Relaxed structures: amorphous La54Zr46 oxynitride with 12% N

A learned potential made each cell by melting and quenching, and DFT then relaxed it at 0 K.

A cell of the glass, with its volume free (La21N7O55Zr17), relaxed in r2SCAN+rVV10:
100
Lattice="11.542 0 0 0 11.542 0 0 0 11.542" pbc="T T T"
La 7.704 2.281 0.064
O 11.214 5.512 0.221
O 5.514 1.424 0.44
La 5.624 5.83 0.379
O 7.328 9.597 0.679
O 9.503 1.094 0.813
La 11.202 3.108 0.786
N 8.325 6.883 0.79
La 5.303 10.572 0.937
O 9.065 4.022 1.25
O 3.043 9.299 1.166
N 0.814 1.127 1.264
La 10.96 7.711 1.385
O 11.109 10.033 1.376
O 3.612 5.79 1.521
Zr 1.512 10.684 1.483
O 6.431 3.9 1.575
O 5.381 8.103 1.745
O 3.266 0.306 1.923
O 3.152 3.064 1.988
Zr 7.368 8.072 2.255
O 1.543 6.987 2.418
Zr 3.536 7.733 2.468
La 9.907 0.046 2.93
La 5.163 2.303 2.856
O 0.877 3.696 2.912
Zr 7.82 4.638 2.942
Zr 1.692 1.724 2.979
Zr 2.664 4.821 3.19
O 5.41 11.392 3.19
N 6.862 6.339 3.388
N 8.101 9.567 3.501
O 1.445 11.079 3.553
N 10.656 7.631 3.82
O 7.895 1.008 3.882
O 3.947 6.44 3.982
O 2.791 8.834 4.115
Zr 3.548 10.905 4.093
O 11.451 1.58 4.169
O 3.33 1.381 4.343
O 6.514 3.784 4.398
O 9.1 3.788 4.374
O 3.931 3.965 4.433
Zr 1.007 7.418 4.477
Zr 6.79 10.891 4.621
O 1.34 5.487 4.824
Zr 9.349 8.704 5.024
Zr 5.499 5.702 5.081
La 11.238 3.703 5.175
O 5.039 9.837 5.176
O 10.24 10.449 5.247
Zr 7.886 2.387 5.512
O 7.044 6.794 6.039
La 0.566 0.154 6.056
O 6.299 1.03 6.089
O 7.634 9.711 6.107
O 2.847 10.989 6.099
La 3.737 2.524 6.321
O 1.2 8.357 6.259
O 4.506 7.363 6.396
Zr 3.196 9.015 6.49
O 1.432 2.52 6.615
N 9.444 1.626 6.687
O 4.86 4.621 6.983
O 9.642 8.048 6.994
Zr 6.307 8.464 7.118
O 7.656 3.684 7.157
O 10.43 4.292 7.624
La 9.077 10.883 7.631
La 8.57 5.952 7.659
O 4.701 9.517 7.808
O 11.414 10.796 8.069
Zr 9.15 2.742 8.407
La 3.967 6.408 8.502
La 11.52 8.284 8.547
O 2.45 8.638 8.489
O 7.147 9.881 8.592
La 5.486 11.523 8.559
O 4.117 1.954 8.731
La 0.892 3.603 8.657
O 6.575 7.156 8.693
La 5.943 3.533 8.814
O 1.761 5.705 8.91
O 7.646 1.416 9.195
O 9.647 6.809 9.634
O 10.646 2.29 9.796
O 9.806 9.725 9.814
N 8.054 4.229 9.968
O 4.608 4.779 10.211
La 7.959 8.539 10.296
Zr 2.819 9.172 10.408
O 4.283 10.702 10.4
O 3.894 7.464 10.689
La 10.935 11.496 10.655
O 1.652 3.417 10.868
O 1.048 8.122 10.916
O 1.677 10.947 10.925
Zr 9.222 5.47 11.146
La 1.983 5.824 11.238
La 3.177 1.666 11.287

A cell of the glass, with its volume free (La20N8O54Zr18), relaxed in r2SCAN+rVV10:
100
Lattice="11.4449 0 0 0 11.4449 0 0 0 11.4449" pbc="T T T"
O 7.482 6.372 0.016
N 5.483 0.746 0.131
La 11.029 4.755 0.214
O 1.042 9.638 0.328
O 6.934 3.259 0.36
Zr 3.038 5.164 0.359
O 1.324 6.47 0.77
O 3.784 3.139 0.911
Zr 1.879 2.379 1.07
O 11.276 2.086 1.243
N 9.743 8.342 1.201
La 8.79 2.231 1.338
O 10.282 11.028 1.557
Zr 8.476 9.978 1.721
La 6.224 4.907 1.822
O 4.057 6.327 1.904
O 1.657 4.296 2.049
Zr 0.166 8.957 2.005
O 3.775 10.514 1.959
Zr 5.598 0.093 2.115
O 9.535 4.554 2.075
Zr 3.629 8.43 2.068
O 6.323 9.581 2.231
O 7.651 0.369 2.393
O 1.983 1.072 2.561
La 8.928 6.673 2.811
N 1.88 8.102 2.923
Zr 11.432 0.751 2.969
Zr 1.253 6.009 3.2
O 7.331 3.25 3.37
O 11.035 7.255 3.439
O 6.575 6.828 3.482
O 9.726 1.581 3.592
O 4.845 4.367 3.611
O 0.254 10.272 3.6
O 8.528 9.275 3.659
N 5.017 0.946 3.885
N 4.433 8.464 4.057
Zr 6.452 8.725 4.081
Zr 4.47 6.312 4.234
La 3.031 10.933 4.353
Zr 5.722 2.756 4.54
O 0.202 4.731 4.599
La 9.526 3.717 4.705
O 2.597 5.795 4.748
O 0.802 1.354 4.869
La 8.291 0.336 4.997
O 8.776 5.81 4.981
La 2.049 3.384 5.444
La 11.29 8.626 5.418
O 6.976 1.965 6.013
O 5.311 6.176 5.976
O 7.097 9.187 6.032
O 4.347 3.205 6.117
O 1.343 10.307 6.138
O 9.952 1.759 6.322
O 10.056 10.549 6.294
N 4.196 10.572 6.586
Zr 0.246 0.612 6.663
La 7.497 6.422 6.782
O 9.697 7.768 7
O 2.127 1.496 7.208
O 1.352 7.619 7.287
La 4.883 1.409 7.485
Zr 2.633 9.294 7.459
La 11.09 5.732 7.634
Zr 5.643 9.545 7.571
N 1.512 4.216 7.694
O 8.891 4.593 7.725
La 3.756 5.659 7.696
Zr 8.892 9.549 7.696
N 4.284 8.13 8.11
O 7.637 11.188 8.065
La 8.989 2.146 8.388
O 11.356 1.37 8.648
O 5.995 5.672 8.585
O 7.39 8.331 8.649
Zr 1.728 2.611 8.937
O 1.949 10.01 9.152
O 6.543 2.133 9.302
O 3.786 2.573 9.283
O 10.08 9.707 9.27
O 5.283 10.688 9.274
O 10.873 6.45 9.849
La 7.562 4.598 9.916
O 3.082 6.172 10.001
Zr 6.998 0.022 10.184
La 5.385 7.345 10.24
La 1.442 7.812 10.225
O 9.582 3.546 10.4
La 9.031 7.904 10.511
O 8.842 0.845 10.566
La 11.13 11.392 10.668
O 1.599 3.821 10.817
O 1.827 1.131 10.858
Zr 5.153 2.668 10.865
La 3.418 10.795 10.897
O 5.05 4.916 11.115
O 7.593 9.829 11.268
O 3.73 8.531 11.395

A cell of the glass, with its volume free (La21N7O55Zr17), relaxed in r2SCAN+rVV10:
100
Lattice="11.5791 0 0 0 11.5791 0 0 0 11.5791" pbc="T T T"
O 2.662 7.952 0.303
O 10.116 8.25 0.292
O 4.941 10.266 0.428
Zr 0.479 3.854 0.483
N 6.266 1.225 1.006
La 3.154 5.818 1.048
O 7.539 9.565 0.993
O 2.17 -0.001 1.074
O 5.311 7.565 1.096
O 0.663 5.807 1.337
Zr 4.253 0.562 1.429
Zr 9.347 5.16 1.433
O 8.051 6.873 1.425
O 11.022 10.582 1.368
O 7.617 4.201 1.487
O 10.345 3.301 1.579
O 5.031 4.598 1.551
La 1.517 9.476 1.726
La 8.542 1.724 1.75
O 1.553 3.006 1.886
Zr 6.386 5.992 2.189
Zr 5.827 9.31 2.222
La 0.296 0.868 2.738
La 9.34 9.293 2.736
O 4.215 10.385 2.861
O 9.593 0.112 3.23
O 3.989 1.606 3.154
O 9.753 5.752 3.269
O 2.798 5.649 3.442
O 11.485 8.45 3.455
O 5.806 7.701 3.558
O 7.107 10.108 3.658
La 0.447 6.216 3.763
N 1.472 10.672 3.867
O 7.99 2.198 3.956
La 5.939 2.933 3.979
La 2.528 3.252 3.972
O 6.557 5.209 4.037
Zr 3.404 10.892 4.749
O 0.798 2.031 4.761
O 8.734 8.236 5.014
La 4.373 6.366 5.162
Zr 0.467 9.417 5.219
La 8.484 0.399 5.285
Zr 6.678 8.891 5.328
O 4.289 4.004 5.386
La 8.616 5.923 5.437
O 1.538 7.503 5.633
O 11.023 5.548 5.734
N 4.577 9.51 5.815
O 3.931 0.839 5.925
O 10.572 10.74 5.86
O 6.594 7.046 6.304
O 6.478 1.96 6.408
O 1.922 10.472 6.39
La 0.587 0.859 6.739
N 7.285 10.288 6.695
Zr 0.084 6.592 7.274
O 11.57 8.635 7.275
La 4.059 2.761 7.371
O 4.094 6.706 7.486
La 5.373 11.196 7.453
O 2.301 4.384 7.629
La 2.746 8.71 7.565
La 9.358 9.302 7.603
O 7.927 4.562 7.664
O 9.601 6.809 7.794
O 8.807 1.128 7.902
O 11.039 2.566 8.015
Zr 7.432 2.552 8.07
N 2.18 1.695 8.446
La 6.255 6.444 8.514
O 11.34 5.184 8.775
O 1.677 7.004 8.776
O 5.034 4.292 8.945
Zr 1.076 3.355 8.951
Zr 3.171 5.578 9.059
O 6.141 1.48 9.247
Zr 9.357 5.065 9.192
O 11.212 11.465 9.312
O 3.808 9.929 9.377
Zr 10.066 1.547 9.556
O 8.661 3.152 9.789
N 8.856 9.561 9.917
O 8.029 6.266 10.129
O 6.319 8.562 10.068
La 2.121 0.152 10.262
O 4.406 6.604 10.296
O 0.139 2.376 10.639
N 1.982 4.659 10.599
O 0.793 9.5 10.747
La 0.399 7.079 10.813
La 6.961 11.155 10.777
Zr 4.431 8.582 10.885
Zr 10.511 10.262 10.982
O 9.208 0.517 11.179
La 5.559 3.08 11.206
O 10.327 5.186 11.165
Zr 8.126 8.072 11.153
O 3.82 1.63 11.317

A cell of the glass, with its volume free (La20N8O54Zr18), relaxed in r2SCAN+rVV10:
100
Lattice="11.5571 0 0 0 11.5571 0 0 0 11.5571" pbc="T T T"
Zr 10.1 9.965 0.037
O 3.349 2.709 0.234
O 4.639 6.691 0.385
N 8.868 4.62 0.711
O 2.317 11.09 0.651
O 1.993 5.305 0.835
Zr 10.806 1.484 0.968
Zr 0.779 6.949 1.125
N 5.241 10.097 1.082
O 7.387 7.168 1.463
O 9.709 8.645 1.528
Zr 9.296 6.528 1.638
O 10.873 11.035 1.555
La 4.29 0.632 1.652
La 4.333 4.591 1.747
O 9.094 1.687 1.93
La 7.394 9.524 1.869
La 3.938 8.421 1.963
O 0.906 1.503 2.109
O 1.06 8.821 2.285
Zr 1.264 10.851 2.332
Zr 8.364 3.578 2.509
O 11.085 6.543 2.728
N 6.413 3.858 3.067
O 8.703 5.436 3.312
O 4.27 6.421 3.303
O 3.047 10.606 3.317
O 3.19 3.545 3.71
O 6.147 8.642 3.669
O 8.525 10.427 3.71
O 5.011 0.727 3.852
La 10.742 8.904 3.919
O 9.985 3.16 4.026
La 1.109 2.426 4.243
La 6.658 6.254 4.18
O 0.155 11.261 4.201
O 8.83 7.816 4.552
La 9.275 0.91 4.701
La 5.325 2.778 4.919
La 2.89 5.586 4.949
O 1.074 7.193 4.939
La 10.398 5.531 4.959
Zr 7.441 9.314 5.119
Zr 3.924 11.106 5.123
O 0.808 4.352 5.387
O 2.289 0.868 5.659
O 7.471 1.983 5.883
O 5.262 5.043 5.873
O 5.578 10.168 5.907
O 2.653 9.663 6.259
O 8.308 10.782 6.286
Zr 0.703 11.168 6.29
O 6.934 7.722 6.393
O 8.531 5.203 6.493
N 11.246 9.394 6.481
O 4.551 0.973 6.562
O 10.951 1.218 6.562
Zr 1.216 8.097 6.713
O 3.18 3.399 6.997
O 3.158 6.327 7.332
La 6.565 0.394 7.389
O 11.498 6.487 7.436
La 4.917 8.469 7.489
La 1.11 4.494 7.747
Zr 2.894 1.488 7.781
La 8.37 3.222 7.804
Zr 4.716 4.843 7.829
Zr 7.871 6.563 7.844
N 1.236 0.168 8.249
La 9.212 9.98 8.294
O 9.042 1.025 8.549
O 5.899 3.176 8.503
O 6.76 9.859 8.471
N 5.854 6.375 8.692
N 9.258 7.712 8.717
Zr 11.106 1.412 8.816
O 10.548 3.409 8.753
O 1.497 8.134 8.801
O 1.498 2.57 9.197
O 4.12 0.892 9.259
O 8.48 5.059 9.419
Zr 11.187 7.339 9.362
O 4.056 9.156 9.545
O 3.486 4.392 9.647
O 0.784 5.372 9.896
O 11.115 9.348 10.005
La 1.955 10.212 10.038
La 3.231 6.848 10.087
Zr 4.951 2.648 10.362
La 5.781 10.604 10.454
O 10.828 0.471 10.693
Zr 10.116 4.665 10.663
Zr 1.815 3.742 10.93
La 6.768 5.969 11.035
O 8.244 10.207 11.097
O 5.785 1.204 11.4
N 10.658 6.606 11.421
O 11.428 3.185 11.476
O 5.794 4.036 11.49
O 1.984 8.093 11.55

A cell of the glass, with its volume free (La21N7O55Zr17), relaxed in r2SCAN+rVV10:
100
Lattice="11.4417 0 0 0 11.4417 0 0 0 11.4417" pbc="T T T"
La 7.155 3.913 0.034
O 3.28 3.786 0.122
O 5.806 5.788 0.229
O 2.764 1.097 0.52
Zr 3.239 8.466 0.458
Zr 9.596 1.163 0.676
La 1.206 2.844 0.957
Zr 10.183 5.441 0.956
N 9.971 3.261 1.154
O 1.892 9.945 1.15
Zr 6.837 7.246 1.324
O 5.168 8.799 1.32
La 10.251 9.325 1.304
O 11.254 7.172 1.502
O 8.246 5.847 1.642
O 6.623 11.333 1.721
La 4.926 1.321 1.895
La 3.997 5.303 1.899
O 6.176 3.415 2.103
O 10.036 0.028 2.342
O 2.782 7.606 2.339
O 8.197 8.603 2.264
O 5.64 6.66 2.874
O 10.451 5.269 3.043
O 1.915 5.105 3.11
N 0.796 2.394 3.18
Zr 0.925 7.053 3.156
Zr 10.294 3.272 3.289
La 1.229 11.388 3.38
O 0.423 9.09 3.465
O 3.588 11.272 3.598
La 4.701 9.039 3.652
La 7.879 11.214 3.69
O 5.975 1.468 4
N 8.665 2.273 4.023
Zr 6.812 3.296 4.123
La 8.757 7.082 4.106
O 4.776 4.267 4.381
Zr 1.66 3.686 4.601
Zr 5.618 6.099 4.911
O 11.171 7.005 4.924
O 3.8 7.315 4.98
O 6.643 7.854 4.992
N 7.523 5.174 5.087
O 6.051 10.457 5.099
O 8.948 9.372 5.207
O 11.21 3.726 5.324
O 0.204 0.144 5.486
La 4.589 0.682 5.66
O 2.677 2.322 5.711
La 11.133 9.321 5.872
O 2.12 5.213 6.13
La 9.465 2.057 6.309
O 6.838 2.893 6.493
La 11.303 5.699 6.831
Zr 3.186 7.056 6.84
La 7.11 9.308 6.848
O 3.159 10.694 6.831
O 5.331 5.723 6.895
O 1.46 7.95 7.119
La 3.875 3.876 7.206
Zr 7.382 4.829 7.237
O 8.305 0.336 7.338
La 1.467 0.916 7.444
O 9.331 4.216 7.623
O 4.56 8.29 7.683
O 10.232 7.691 7.836
O 7.528 6.761 8.113
O 10.814 1.708 8.174
O 4.478 1.937 8.178
O 0.241 10.203 8.254
O 3.392 5.855 8.586
Zr 3.89 10.065 8.641
O 5.714 10.856 8.595
La 6.709 1.674 8.653
O 6.467 4.207 9.044
Zr 0.536 8.266 9.025
O 8.164 9.372 8.975
N 2.124 3.276 9.106
O 0.673 6.17 9.078
La 9.739 11.107 9.137
N 2.782 0.242 9.45
La 5.42 6.715 9.471
Zr 8.882 7.512 9.456
La 10.47 3.453 9.64
Zr 3.583 2.057 10.1
Zr 2.152 5.12 10.091
O 2.056 9.091 10.117
O 8.614 2.036 10.325
O 4.616 8.951 10.313
O 10.498 8.565 10.417
O 9.229 5.581 10.514
O 5.532 1.823 10.897
O 7.344 7.876 10.886
La 6.586 10.167 11.024
Zr 1.598 11.122 10.98
N 11.357 0.893 11.169
O 0.466 4.782 11.323
O 3.175 6.57 11.265
O 8.852 10.823 11.355

A cell of the glass, with its volume free (La20N8O54Zr18), relaxed in r2SCAN+rVV10:
100
Lattice="11.4488 0 0 0 11.4488 0 0 0 11.4488" pbc="T T T"
O 7.366 1.242 0.074
O 5.078 3.095 0.223
La 3.455 10.838 0.237
La 11.33 3.651 0.312
O 3.072 8.453 0.35
N 0.013 7.869 0.556
O 4.125 5.894 0.721
O 0.816 1.567 0.78
Zr 7.166 3.231 0.983
O 6.533 7.785 1.137
La 7.22 10.24 1.058
O 2.281 4.056 1.159
La 1.82 6.473 1.449
La 11.103 10.159 1.568
N 9.11 3.336 1.815
Zr 4.091 3.68 1.947
O 8.706 6.472 1.989
O 5.053 10.613 2.126
O 2.047 10.776 2.288
O 3.699 1.69 2.361
O 11.446 5.126 2.358
N 6.126 4.612 2.464
O 8.964 10.557 2.546
Zr 1.598 1.274 2.615
O 6.667 1.95 2.777
Zr 6.842 6.655 2.836
Zr 9.54 4.873 2.958
O 11.255 0.634 3.358
La 8.993 1.386 3.463
La 3.245 9.203 3.459
Zr 5.405 0.536 3.632
O 2.237 6.999 3.64
O 11.298 8.676 3.647
O 3.507 4.478 3.847
O 4.945 7.433 3.751
O 7.363 8.156 4.191
O 1.688 2.273 4.359
Zr 6.379 3.571 4.372
O 7.975 5.297 4.388
O 10.35 3.575 4.497
La 1.113 4.51 4.492
O 7.073 11.251 4.485
La 9.214 9.6 4.679
O 4.991 2.095 4.871
Zr 3.919 6.136 4.89
O 4.636 10.375 4.96
Zr 0.666 7.801 5.229
N 7.877 2.743 5.458
Zr 6.004 8.786 5.636
O 9.529 0.288 5.68
O 2.301 9.001 5.656
O 5.314 4.641 5.838
La 11.396 1.631 5.943
O 10.821 6.032 5.896
Zr 9.026 4.326 6.035
O 2.164 6.26 6.03
O 5.157 7.036 6.391
N 10.817 8.882 6.418
La 7.439 0.697 6.746
La 3.791 3.011 6.714
O 1.453 3.403 6.69
N 7.549 9.076 6.902
La 3.403 10.898 7.076
O 1.219 0.272 7.344
O 5.04 1.066 7.469
O 10.208 3.473 7.493
La 9.255 7.451 7.628
O 4.917 9.31 7.607
N 7.97 5.216 7.708
Zr 5.895 5.448 7.861
La 3.273 7.476 7.941
Zr 0.091 9.965 7.914
O 3.434 5.084 7.958
La 0.718 4.975 8.13
O 1.976 9.361 8.557
O 7.923 2.045 8.741
O 5.385 3.685 8.686
O 10.371 11.386 8.77
Zr 6.554 9.163 8.878
O 7.243 11.048 9.131
Zr 8.851 3.828 9.196
O 10.937 8.354 9.165
N 5.275 6.869 9.391
O 8.045 8.025 9.578
La 5.659 1.588 9.712
O 3.337 0.814 9.847
La 1.002 1.151 9.758
O 1.412 3.5 9.813
O 10.303 5.213 9.929
O 2 6.598 9.894
Zr 8.909 0.568 10.065
La 3.558 4.543 10.241
O 10.079 2.272 10.308
Zr 1.133 8.435 10.438
O 5.448 9.601 10.724
O 7.704 4.278 10.8
O 1.143 10.446 10.967
La 9.386 7.06 11.212
Zr 4.933 7.561 11.307
O 9.25 10.483 11.328
